Relaxed surfaces of NdMo2Fe10 (Immm)

Miller indices refer to the conventional cell with roughly a = 4.7 Å, b = 8.7 Å, c = 8.7 Å. A slab's termination, or an adsorbate's site, needn't be the most stable one. Unless it was free, the lattice is the bulk crystal's, which may come from another functional.

A (011) slab (20 Fe, 4 Mo and 2 Nd atoms, net moment 49.1 μB), relaxed in r2SCAN with the first 11 atoms held:
26
Lattice="4.8454 0 0 2.4227 6.1114 0 0 0 26.4642" pbc="T T F"
Fe 3.634 6.093 10.816
Fe 6.057 6.093 10.816
Mo 2.423 3.873 11.647
Fe 4.845 2.163 11.696
Fe 4.845 4.669 12.438
Fe 2.423 1.271 12.593
Nd 0 0 13.871
Fe 1.211 3.056 13.871
Fe 3.634 3.056 13.871
Fe 4.845 4.841 15.15
Fe 2.423 1.442 15.305
Nd 4.845 6.069 7.75
Fe 3.642 3.065 7.844
Fe 6.049 3.065 7.844
Fe 2.423 4.811 9.104
Fe 4.845 1.359 9.175
Fe 4.845 3.918 9.927
Mo 2.423 2.188 9.976
Mo 4.845 2.304 16.081
Fe 2.423 3.922 16.061
Fe 1.199 0.003 16.928
Fe 3.646 0.003 16.928
Fe 2.423 2.12 17.8
Mo 4.845 3.856 17.794
Fe 2.423 4.615 18.483
Fe 4.845 1.351 18.618

A (112) slab (40 Fe, 8 Mo and 4 Nd atoms, net moment 99.3 μB), relaxed in r2SCAN with the first 21 atoms held:
52
Lattice="6.5741 0 0 2.7128 9.1003 0 0 0 27.4224" pbc="T T F"
Fe 6.349 5.389 11.656
Fe 2.074 0.463 11.853
Mo 7.206 8.217 11.91
Fe 6.126 1.1 12.64
Nd 1.786 3.338 12.733
Fe 5.073 3.338 12.733
Fe 3.142 7.888 12.733
Fe 4.019 5.575 12.826
Fe 8.071 6.212 13.613
Mo 5.652 7.558 13.556
Fe 3.796 1.286 13.81
Fe 1.322 0.456 14.245
Fe 5.965 5.006 14.245
Fe 8.135 8.727 14.681
Mo 6.279 2.455 14.935
Fe 3.86 3.801 14.878
Fe 1.337 4.437 15.665
Fe 2.215 2.125 15.758
Nd 3.571 6.675 15.758
Fe 6.858 6.675 15.758
Fe 5.805 8.913 15.851
Fe 3.019 3.86 8
Fe 7.002 2.923 8.213
Fe 5.114 7.304 8.257
Fe 4.53 2.21 8.813
Mo 5.405 4.845 8.882
Fe 3.009 6.147 8.894
Nd 2.703 9.053 9.549
Fe 7.07 6.839 9.613
Fe 5.96 9.084 9.674
Fe 2.226 2.224 9.788
Fe 7.924 4.531 9.755
Fe 6.326 2.793 10.606
Mo 3.937 4.248 10.615
Fe 4.727 7.072 10.768
Fe 4.176 1.645 11.225
Fe 2.256 6.218 11.228
Mo 4.717 1.794 16.591
Fe 0.605 0.453 16.691
Fe 5.572 4.614 16.786
Fe 3.097 3.839 17.238
Fe 7.752 8.373 17.29
Fe 7.226 2.966 17.709
Fe 5.631 7.147 17.89
Mo 7.93 5.76 17.963
Fe 3.133 7.853 18.594
Fe 6.042 1.056 18.738
Fe 3.999 5.544 18.713
Fe 4.789 3.207 18.834
Nd 2.727 0.903 18.904
Mo 6.448 4.875 19.436
Fe 2.401 3.86 19.535

A (101) slab (30 Fe, 6 Mo and 3 Nd atoms, net moment 74.6 μB), relaxed in r2SCAN with the first 13 atoms held:
39
Lattice="6.5741 0 0 -0.9272 6.5084 0 0 0 27.0861" pbc="T T F"
Fe 4.34 1.938 11.99
Mo 1.153 4.703 12.407
Fe 2.394 0.775 12.982
Fe 0.289 2.136 12.982
Fe 5.218 4.029 12.982
Fe 3.573 5.921 12.982
Mo 2.708 3.354 13.557
Fe -0.479 6.12 13.974
Fe 1.501 1.549 15.097
Nd 4.788 1.549 15.097
Fe 0.225 3.866 15.097
Fe 4.325 4.803 15.097
Fe 1.851 5.741 15.097
Fe 6.247 0.284 7.846
Mo 2.886 3.2 8.35
Fe 2.086 0.541 8.728
Fe 5.406 4.367 8.728
Fe 0.447 2.38 8.772
Fe 3.354 5.73 8.772
Mo 4.441 1.851 9.336
Fe 1.239 4.629 9.628
Fe -0.456 3.262 10.847
Fe 2.354 6.5 10.847
Nd 6.565 0.008 10.876
Fe 2.012 2.32 10.87
Fe 3.633 4.19 10.87
Fe 2.554 3.488 16.245
Mo -0.592 6.217 16.58
Fe 2.752 1.051 17.239
Fe 0.593 2.354 17.202
Fe 4.994 3.636 17.239
Fe 3.4 5.589 17.202
Mo 0.899 4.924 17.859
Fe 5.224 1.172 18.203
Fe 0.984 0.769 19.092
Fe 5.024 5.426 19.092
Fe -0.298 3.087 19.309
Fe 2.548 6.368 19.309
Nd 2.936 3.157 19.458

A (121) slab (40 Fe, 8 Mo and 4 Nd atoms, net moment 99.2 μB), relaxed in r2SCAN with the first 21 atoms held:
52
Lattice="6.5741 0 0 -2.644 9.1205 0 0 0 27.3634" pbc="T T F"
Mo 0.295 5.446 11.599
Fe -0.634 8.254 11.829
Fe 4.34 0.316 11.897
Fe 0.289 1.163 12.451
Fe 1.501 3.344 12.698
Nd 4.788 3.344 12.698
Fe 3.466 7.904 12.698
Fe 2.714 5.524 12.944
Fe -1.337 6.371 13.499
Fe 0.993 7.553 13.567
Mo 2.708 1.241 13.796
Fe 5.218 0.455 14.207
Fe 0.609 5.015 14.207
Mo -1.491 8.79 14.617
Fe 0.225 2.477 14.847
Fe 2.555 3.66 14.915
Fe 5.077 4.506 15.47
Fe 4.325 2.127 15.716
Fe -0.284 6.687 15.716
Nd 3.003 6.687 15.716
Fe 0.929 8.868 15.962
Mo 3.568 3.802 7.984
Fe -0.304 2.955 8.196
Fe 1.477 7.272 8.184
Mo 2.199 2.243 8.699
Fe 1.177 4.918 8.901
Fe 3.498 6.098 8.921
Fe -0.545 6.866 9.46
Nd -2.613 9.082 9.49
Fe 0.656 9.08 9.618
Fe -1.311 4.542 9.718
Fe 4.552 2.145 9.943
Fe 0.415 2.969 10.515
Fe 2.752 4.221 10.626
Mo 1.848 7.053 10.772
Fe 2.401 1.637 11.193
Fe 4.362 6.235 11.196
Fe 6.063 0.574 16.543
Fe 1.858 1.773 16.595
Mo 0.905 4.575 16.76
Fe 3.432 3.829 17.2
Fe -1.187 8.364 17.268
Mo -0.638 2.991 17.676
Fe -1.499 5.812 17.821
Fe 0.797 7.031 17.9
Fe 3.2 7.969 18.326
Fe 0.546 0.999 18.701
Fe 2.586 5.58 18.664
Nd 3.745 0.916 18.848
Fe 1.795 3.199 18.894
Fe 4.3 4.003 19.426
Fe 0.191 5.002 19.385

A (110) slab (30 Fe, 6 Mo and 3 Nd atoms, net moment 74.4 μB), relaxed in r2SCAN with the first 13 atoms held:
39
Lattice="6.5741 0 0 0.8584 6.5178 0 0 0 26.9621" pbc="T T F"
Mo 2.708 0.807 11.983
Fe 5.218 1.693 11.983
Mo 1.153 2.579 11.983
Fe 2.36 4.952 11.983
Nd 5.647 4.952 11.983
Fe 3.573 3.133 13.212
Fe 0.225 0.197 13.487
Fe 4.325 0.91 14.095
Fe 6.095 2.64 14.095
Fe 1.467 4.169 14.095
Fe 3.413 5.698 14.095
Fe 1.851 1.623 14.703
Fe 5.935 5.205 14.979
Nd 0.127 0.112 7.603
Fe 3.336 0.078 7.747
Fe 0.513 3.297 7.747
Mo 4.51 2.457 7.959
Mo 3.025 4.151 7.959
Fe 5.468 4.795 8.973
Fe 2.033 1.783 9.285
Fe 4.413 0.712 9.869
Fe 6.16 2.495 9.87
Fe 1.282 4.283 9.869
Fe 3.278 5.782 9.87
Fe 3.63 3.183 10.534
Fe 0.273 0.24 10.695
Fe 3.411 0.119 16.229
Mo 5.946 1.021 16.196
Fe 0.563 3.366 16.229
Nd 3.844 3.371 16.195
Mo 1.789 5.761 16.196
Fe 1.814 1.591 17.571
Fe 5.896 5.17 17.644
Fe 4.302 1.064 18.317
Fe 6.122 2.671 18.349
Fe 1.617 4.126 18.317
Fe 3.447 5.721 18.349
Fe 0.157 0.138 18.718
Fe 3.879 3.402 19.127

A (130) slab (50 Fe, 10 Mo and 5 Nd atoms, net moment 125 μB), relaxed in r2SCAN with the first 24 atoms held:
65
Lattice="8.669 0 0 4.3345 8.449 0 0 0 26.9536" pbc="T T F"
Mo 3.156 4.168 11.466
Mo 5.513 4.168 11.466
Nd 8.669 4.168 11.466
Fe 6.502 8.393 11.466
Fe 10.836 8.393 11.466
Fe 4.334 6.885 11.634
Fe 8.669 1.165 11.781
Fe 2.167 2.028 12.701
Fe 6.502 2.028 12.701
Fe 6.635 6.252 12.701
Fe 10.703 6.252 12.701
Fe 4.334 2.89 13.622
Fe 4.334 5.619 13.769
Fe 2.167 4.112 13.937
Fe 6.502 4.112 13.937
Mo 5.513 8.336 13.937
Nd 8.669 8.336 13.937
Mo 11.825 8.336 13.937
Fe 8.669 2.604 14.105
Fe 8.669 5.333 14.252
Fe 2.301 1.971 15.172
Fe 6.368 1.971 15.172
Fe 6.502 6.196 15.172
Fe 10.836 6.196 15.172
Fe 2.231 2.068 7.831
Fe 6.438 2.068 7.831
Fe 6.443 6.325 7.862
Fe 10.895 6.325 7.862
Fe 8.669 2.894 8.785
Fe 8.669 5.801 8.86
Nd 4.334 8.363 8.914
Fe 6.576 4.191 8.988
Fe 10.762 4.191 8.988
Mo 3.185 0.004 9.088
Mo 5.484 0.004 9.088
Fe 4.334 2.742 9.138
Fe 4.334 5.364 9.277
Fe 1.991 2.094 10.219
Fe 6.678 2.094 10.219
Fe 6.494 6.277 10.233
Fe 10.844 6.277 10.233
Fe 8.669 7.172 11.189
Fe 4.334 1.474 11.299
Fe 8.669 1.353 16.248
Fe 4.334 7.06 16.164
Nd 4.334 4.05 16.358
Mo 7.476 4.045 16.396
Mo 9.862 4.045 16.396
Fe 6.49 8.286 16.407
Fe 10.848 8.286 16.407
Fe 8.669 6.693 16.543
Fe 4.334 1.058 16.694
Fe 2.183 1.935 17.718
Fe 6.486 1.935 17.718
Fe 6.308 6.136 17.668
Fe 11.03 6.136 17.668
Fe 8.669 2.947 18.451
Fe 8.669 5.43 18.629
Mo 7.587 8.121 18.733
Mo 9.751 8.121 18.733
Nd 8.669 0.013 18.887
Fe 2.28 4.031 18.908
Fe 6.389 4.031 18.908
Fe 4.334 2.425 18.968
Fe 4.334 5.372 18.959

A (132) slab (50 Fe, 10 Mo and 5 Nd atoms, net moment 125.1 μB), relaxed in r2SCAN with the first 24 atoms held:
65
Lattice="6.5741 0 0 2.1445 12.8243 0 0 0 25.7631" pbc="T T F"
Fe 5.268 1.774 10.914
Fe 2.429 4.904 10.98
Nd 5.716 4.904 10.98
Fe 6.164 8.035 11.046
Fe 3.501 11.316 10.98
Fe 2.938 0.608 11.126
Fe 1.216 2.727 11.254
Mo 6.011 10.649 11.564
Fe 0.464 0.472 12.053
Fe 1.536 6.884 12.053
Mo 3.635 3.119 12.542
Fe 1.856 11.042 12.852
Fe 4.564 0.336 12.98
Fe 6.145 2.452 13.126
Fe 3.482 5.734 13.06
Nd 3.93 8.864 13.126
Fe 7.217 8.864 13.126
Fe 4.378 11.995 13.192
Fe 1.152 4.568 13.272
Fe 6.004 6.687 13.4
Mo 2.081 1.785 13.71
Fe 5.252 4.432 14.2
Fe 6.324 10.844 14.2
Mo 1.85 7.079 14.689
Fe 6.102 5.281 7.868
Fe 7.197 11.601 7.85
Mo 2.75 8.095 8.381
Nd 1.004 0.862 8.685
Fe 3.646 5.295 8.743
Fe 4.237 0.911 8.828
Fe 5.542 3.072 8.791
Fe 5.251 7.275 8.839
Fe 2.658 10.607 8.786
Fe 1.345 4.043 8.96
Fe 6.866 9.467 9.03
Fe 5.171 11.529 9.171
Mo 1.24 6.751 9.396
Fe 3.346 2.927 9.866
Fe 4.397 9.319 9.93
Mo 7.578 11.991 10.382
Fe 3.621 7.089 10.711
Fe 1.894 9.218 10.866
Fe 4.502 2.203 15.056
Fe 3.289 0.022 15.249
Fe 2.778 4.303 15.162
Fe 1.752 9.721 15.171
Nd 8.703 12.814 15.243
Fe 4.361 6.41 15.268
Fe 6.987 3.123 15.356
Fe 5.982 8.52 15.41
Fe 4.217 10.655 15.538
Mo 6.888 5.744 15.906
Fe 3.446 8.416 16.322
Fe 2.371 1.986 16.411
Mo 6.607 10.935 16.788
Fe 2.681 6.212 17.083
Fe 7.624 8.341 17.216
Fe 4.341 0.796 17.277
Fe 6.748 1.846 17.412
Fe 1.44 4.002 17.397
Fe 5.228 7.116 17.384
Nd 4.684 4.002 17.525
Fe 2.563 10.497 17.465
Fe 4.328 12.441 17.48
Mo 5.087 9.696 17.835

A (103) slab (50 Fe, 10 Mo and 5 Nd atoms, net moment 120 μB), relaxed in r2SCAN with the first 24 atoms held:
65
Lattice="8.6167 0 0 -4.3083 8.4624 0 0 0 27.1941" pbc="T T F"
Fe 1.803 2.081 11.989
Fe 6.814 2.081 11.989
Fe -2.154 6.312 11.989
Fe 2.154 6.312 11.989
Fe 0 7.284 12.724
Mo 4.308 1.477 13.001
Nd 0 4.162 13.23
Fe 3.068 4.162 13.23
Fe 5.549 4.162 13.23
Fe -2.154 8.393 13.23
Fe 2.154 8.393 13.23
Mo 4.308 6.846 13.458
Fe 0 1.039 13.735
Fe 2.154 2.011 14.47
Fe 6.462 2.011 14.47
Fe -1.803 6.242 14.47
Fe 1.803 6.242 14.47
Fe 4.308 2.983 15.205
Mo 4.308 5.638 15.483
Fe 2.154 4.092 15.711
Fe 6.462 4.092 15.711
Fe -3.068 8.323 15.711
Nd 0 8.323 15.711
Fe 3.068 8.323 15.711
Mo 0 1.793 8.072
Fe 4.308 7.192 8.061
Nd 4.308 4.05 8.217
Fe 2.01 0.067 8.295
Fe 6.607 0.067 8.295
Fe -1.179 4.327 8.444
Fe 1.179 4.327 8.444
Mo 0 7.007 8.481
Fe 4.308 1.061 8.909
Fe -2.437 6.357 9.436
Fe 2.437 6.357 9.436
Fe 2.121 2.129 9.475
Fe 6.495 2.129 9.475
Fe 0 3.112 10.328
Mo 0 5.902 10.525
Fe -2.152 4.23 10.742
Fe 2.152 4.23 10.742
Fe 3.045 0.01 10.756
Fe 5.572 0.01 10.756
Nd 4.308 8.44 10.788
Mo 4.308 2.704 10.975
Fe 4.308 5.378 11.129
Mo 0 2.5 15.965
Fe 0 5.214 16.199
Fe -2.158 6.198 16.939
Fe 2.158 6.198 16.939
Fe 2.543 1.96 16.969
Fe 6.074 1.96 16.969
Fe 4.308 7.158 17.771
Mo 0 1.356 18.05
Fe -1.227 4.003 18.083
Fe 1.227 4.003 18.083
Nd 4.308 4.069 18.231
Fe -2.101 8.289 18.163
Fe 2.101 8.289 18.163
Mo 0 6.475 18.445
Fe 4.308 0.907 18.66
Fe -2.355 6.171 19.3
Fe 2.355 6.171 19.3
Fe 2.115 1.994 19.351
Fe 6.501 1.994 19.351

A (001) slab (30 Fe, 6 Mo and 3 Nd atoms, net moment 71.3 μB), relaxed in r2SCAN with the first 13 atoms held:
39
Lattice="4.8454 0 0 0 8.6167 0 0 0 27.3445" pbc="T T F"
Mo 2.423 4.308 12.094
Fe 2.423 0 12.949
Fe 1.211 2.154 13.083
Fe 3.634 2.154 13.083
Fe 1.211 6.462 13.083
Fe 3.634 6.462 13.083
Fe 0 4.308 13.216
Mo 0 0 14.071
Fe 2.423 1.241 15.25
Fe 0 2.506 15.25
Nd 2.423 4.308 15.25
Fe 0 6.111 15.25
Fe 2.423 7.376 15.25
Mo 0 0 7.808
Fe 0 4.308 8.672
Fe 1.181 2.062 8.809
Fe 3.665 2.062 8.809
Fe 1.181 6.555 8.809
Fe 3.665 6.555 8.809
Fe 2.423 0 9.041
Mo 2.423 4.308 9.641
Fe 2.423 1.858 10.93
Fe 0 3.071 10.911
Fe 0 5.546 10.911
Fe 2.423 6.759 10.93
Nd 0 0 10.969
Mo 0 0 16.429
Fe 0 4.308 17.259
Fe 1.217 2.165 17.391
Fe 3.628 2.165 17.391
Fe 1.217 6.451 17.391
Fe 3.628 6.451 17.391
Fe 2.423 0 17.595
Mo 2.423 4.308 18.59
Fe 2.423 1.944 19.417
Fe 0 3.121 19.433
Fe 0 5.495 19.433
Fe 2.423 6.673 19.417
Nd 0 0 19.572

A (010) slab (30 Fe, 6 Mo and 3 Nd atoms, net moment 73.5 μB), relaxed in r2SCAN with the first 13 atoms held:
39
Lattice="4.8454 0 0 0 8.669 0 0 0 27.2042" pbc="T T F"
Fe 2.423 4.334 12.068
Fe 2.423 0 12.63
Fe 1.211 2.167 12.982
Fe 3.634 2.167 12.982
Fe 1.211 6.502 12.982
Fe 3.634 6.502 12.982
Fe 0 4.334 13.333
Fe 0 0 13.895
Mo 2.423 1.179 15.136
Fe 0 2.301 15.136
Nd 2.423 4.334 15.136
Fe 0 6.368 15.136
Mo 2.423 7.49 15.136
Fe 0 0 7.868
Fe 0 4.334 8.354
Fe 1.186 2.096 8.682
Fe 3.66 2.096 8.682
Fe 1.186 6.573 8.682
Fe 3.66 6.573 8.682
Fe 2.423 0 9.082
Fe 2.423 4.334 9.536
Fe 2.423 2.041 10.819
Mo 0 3.152 10.82
Mo 0 5.517 10.82
Fe 2.423 6.628 10.819
Nd 0 0 10.863
Fe 0 0 16.389
Fe 0 4.334 16.909
Fe 1.216 2.165 17.287
Fe 3.63 2.165 17.287
Fe 1.216 6.504 17.287
Fe 3.63 6.504 17.287
Fe 2.423 0 17.591
Fe 2.423 4.334 18.344
Mo 0 3.193 19.336
Mo 0 5.476 19.336
Fe 2.423 2.028 19.399
Fe 2.423 6.641 19.399
Nd 0 0 19.499

A (123) slab (50 Fe, 10 Mo and 5 Nd atoms, net moment 121.4 μB), relaxed in r2SCAN with the first 21 atoms held:
65
Lattice="6.5741 0 0 -2.0757 12.8003 0 0 0 26.2726" pbc="T T F"
Mo 0.632 8.505 11.184
Fe 2.265 10.604 11.424
Fe -0.225 5.697 11.605
Fe 4.18 1.979 12.061
Fe 3.142 8.379 12.061
Fe -0.065 11.061 12.517
Fe 4.019 6.154 12.698
Mo -0.922 8.253 12.938
Fe 2.074 0.957 12.961
Nd 1.786 3.958 13.136
Fe 5.073 3.958 13.136
Fe 4.035 10.358 13.136
Fe 1.497 6.959 13.312
Mo 2.418 12.463 13.334
Fe 6.126 1.761 13.575
Fe 1.561 9.655 13.756
Fe -0.609 5.937 14.212
Fe -1.646 12.337 14.212
Fe 3.796 2.219 14.668
Fe -0.769 10.112 14.849
Mo 0.863 12.211 15.089
Fe 6.188 0.472 7.93
Fe 2.906 3.174 8.368
Mo 2.252 0.48 8.667
Fe 3.013 5.724 8.738
Fe 4.759 11.036 8.692
Nd 2.63 8.798 8.752
Fe 0.43 2.445 8.882
Fe -0.674 8.759 8.906
Mo 5.393 4.556 9.02
Fe 2.39 11.942 9.035
Fe 0.464 6.567 9.306
Fe 4.607 1.836 9.477
Fe 0.292 10.842 9.866
Fe 1.356 4.405 9.97
Fe 4.711 7.093 10.336
Fe 2.241 2.193 10.565
Mo 3.969 4.304 10.823
Fe 4.789 9.777 10.807
Nd 6.569 0.023 11.031
Fe 2.265 6.384 10.991
Fe 1.197 12.796 10.989
Fe -0.268 2.984 11.19
Fe 3.832 4.958 15.096
Nd 3.538 7.904 15.241
Fe 1.32 1.523 15.291
Fe 0.298 7.926 15.273
Mo -0.378 3.6 15.44
Fe 3.339 10.896 15.51
Fe 1.349 5.71 15.711
Fe 5.444 0.812 15.924
Fe 2.23 3.533 16.347
Fe 1.186 9.907 16.388
Fe 5.553 6.09 16.722
Fe 3.081 1.3 16.993
Fe -1.027 8.908 17.09
Mo 4.71 3.475 17.239
Fe 2.182 11.911 17.411
Fe 0.565 2.188 17.525
Fe 3.104 5.666 17.467
Mo 1.137 7.503 17.564
Nd -1.153 11.931 17.587
Fe 3.158 9.634 17.689
Fe 0.629 4.782 17.885
Fe 5.056 1.203 18.394
